Relaxed structures: F-43m YPtSb(110) on Fm-3m KCl(100)

2 cells of YPtSb(110) on 3 of KCl(100), with [1-10] along [011]; the film is strained by +0.8% and −5.0% in the plane and +2.0% along its normal. The learned potential PET-MAD placed the film on the substrate, for up to three pairs of terminations. DFT then relaxed up to 6 Å on each side of the interface, with the rest of the substrate held and the rest of the film rigid, and the same atoms of each slab alone.

The interface (18 Cl, 18 K, 20 Pt, 20 Sb and 20 Y atoms), relaxed in r2SCAN+rVV10:
96
Lattice="4.4126 0 0 0 13.2377 0 0 0 53.76" pbc="T T F"
Cl 4.41 0.002 6.714
K 2.205 2.208 6.74
Cl 4.41 4.414 6.714
K 2.205 6.621 6.74
Cl 4.41 8.827 6.714
K 2.205 11.033 6.74
K 0.007 0.005 9.832
Cl 2.209 2.209 9.832
K 0.007 4.418 9.832
Cl 2.209 6.622 9.832
K 0.007 8.83 9.832
Cl 2.209 11.035 9.832
Cl 0 0 12.957
K 2.206 2.206 12.957
Cl 0 4.413 12.957
K 2.206 6.619 12.957
Cl 0 8.825 12.957
K 2.206 11.031 12.957
K 0 0 16.077
Cl 2.206 2.206 16.077
K 0 4.413 16.077
Cl 2.206 6.619 16.077
K 0 8.825 16.077
Cl 2.206 11.031 16.077
K 2.218 6.598 18.998
Cl 0.013 4.353 19.2
Cl 0.013 8.86 19.164
K 2.219 10.992 19.334
K 2.219 2.222 19.364
Cl 0.012 13.22 19.545
Cl 2.231 6.618 21.836
K 0.025 8.498 22.316
K 0.024 4.738 22.429
Cl 2.231 10.576 22.724
Cl 2.231 2.579 22.774
K 0.026 13.172 22.816
Y 2.235 3.206 25.51
Sb 2.236 6.448 25.483
Y 2.235 9.912 25.454
Sb 2.235 13.114 25.64
Pt 0.029 8.17 25.765
Pt 0.029 1.542 25.9
Y 0.029 6.548 27.934
Sb 0.029 9.809 27.919
Sb 0.029 3.235 27.961
Pt 2.236 4.798 27.975
Pt 2.236 11.375 27.966
Y 0.029 13.123 28.003
Pt 0.028 1.512 30.323
Y 2.236 3.225 30.325
Sb 2.235 6.463 30.325
Pt 0.028 8.13 30.323
Y 2.236 9.844 30.325
Sb 2.235 13.081 30.325
Sb 0.029 3.153 32.694
Pt 2.234 4.821 32.692
Y 0.029 6.535 32.693
Sb 0.029 9.772 32.694
Pt 2.234 11.44 32.692
Y 0.029 13.154 32.693
Pt 0.028 1.512 35.061
Y 2.236 3.225 35.062
Sb 2.235 6.463 35.062
Pt 0.028 8.13 35.061
Y 2.236 9.844 35.062
Sb 2.235 13.081 35.062
Sb 0.029 3.153 37.431
Pt 2.234 4.821 37.429
Y 0.029 6.535 37.43
Sb 0.029 9.772 37.431
Pt 2.234 11.44 37.429
Y 0.029 13.154 37.43
Pt 0.028 1.512 39.798
Y 2.236 3.225 39.799
Sb 2.235 6.463 39.799
Pt 0.028 8.13 39.798
Y 2.236 9.844 39.799
Sb 2.235 13.081 39.799
Sb 0.029 3.153 42.168
Pt 2.234 4.821 42.166
Y 0.029 6.535 42.168
Sb 0.029 9.772 42.168
Pt 2.234 11.44 42.166
Y 0.029 13.154 42.168
Y 2.235 3.203 44.518
Sb 2.235 6.479 44.528
Y 2.235 9.822 44.518
Sb 2.235 13.098 44.528
Pt 0.026 1.478 44.559
Pt 0.026 8.097 44.559
Pt 2.231 4.811 46.691
Pt 2.231 11.43 46.691
Y 0.027 6.548 46.922
Y 0.027 13.167 46.922
Sb 0.029 3.163 47.012
Sb 0.029 9.782 47.012

The strained slab of F-43m YPtSb(110) alone (20 Pt, 20 Sb and 20 Y atoms), relaxed in r2SCAN+rVV10:
60
Lattice="4.4126 0 0 0 13.2377 0 0 0 34.56" pbc="T T F"
Sb 2.242 6.497 6.489
Sb 2.242 13.116 6.489
Y 2.242 3.277 6.623
Y 2.241 9.896 6.624
Pt 0.035 1.564 6.867
Pt 0.035 8.183 6.867
Sb 0.035 3.22 8.99
Pt 2.242 4.799 9.004
Y 0.035 6.548 8.983
Sb 0.035 9.839 8.99
Pt 2.242 11.418 9.004
Y 0.035 13.167 8.983
Pt 0.035 1.541 11.358
Y 2.242 3.255 11.36
Sb 2.242 6.492 11.36
Pt 0.035 8.16 11.358
Y 2.242 9.874 11.36
Sb 2.242 13.111 11.36
Sb 0.036 3.183 13.729
Pt 2.241 4.851 13.727
Y 0.036 6.564 13.728
Sb 0.036 9.802 13.729
Pt 2.241 11.47 13.727
Y 0.036 13.183 13.728
Pt 0.035 1.541 16.096
Y 2.242 3.255 16.097
Sb 2.242 6.492 16.097
Pt 0.035 8.16 16.096
Y 2.242 9.874 16.097
Sb 2.242 13.111 16.097
Sb 0.036 3.183 18.466
Pt 2.241 4.851 18.464
Y 0.036 6.564 18.465
Sb 0.036 9.802 18.466
Pt 2.241 11.47 18.464
Y 0.036 13.183 18.465
Pt 0.035 1.541 20.833
Y 2.242 3.255 20.834
Sb 2.242 6.492 20.834
Pt 0.035 8.16 20.833
Y 2.242 9.874 20.834
Sb 2.242 13.111 20.834
Sb 0.036 3.183 23.203
Pt 2.241 4.851 23.201
Y 0.036 6.564 23.203
Sb 0.036 9.802 23.203
Pt 2.241 11.47 23.201
Y 0.036 13.183 23.203
Pt 0.033 1.508 25.593
Y 2.241 3.232 25.553
Sb 2.241 6.508 25.563
Pt 0.033 8.127 25.593
Y 2.241 9.851 25.553
Sb 2.241 13.127 25.563
Pt 2.238 4.841 27.726
Pt 2.238 11.46 27.726
Sb 0.035 3.193 28.047
Y 0.034 6.578 27.957
Sb 0.035 9.812 28.047
Y 0.034 13.197 27.957
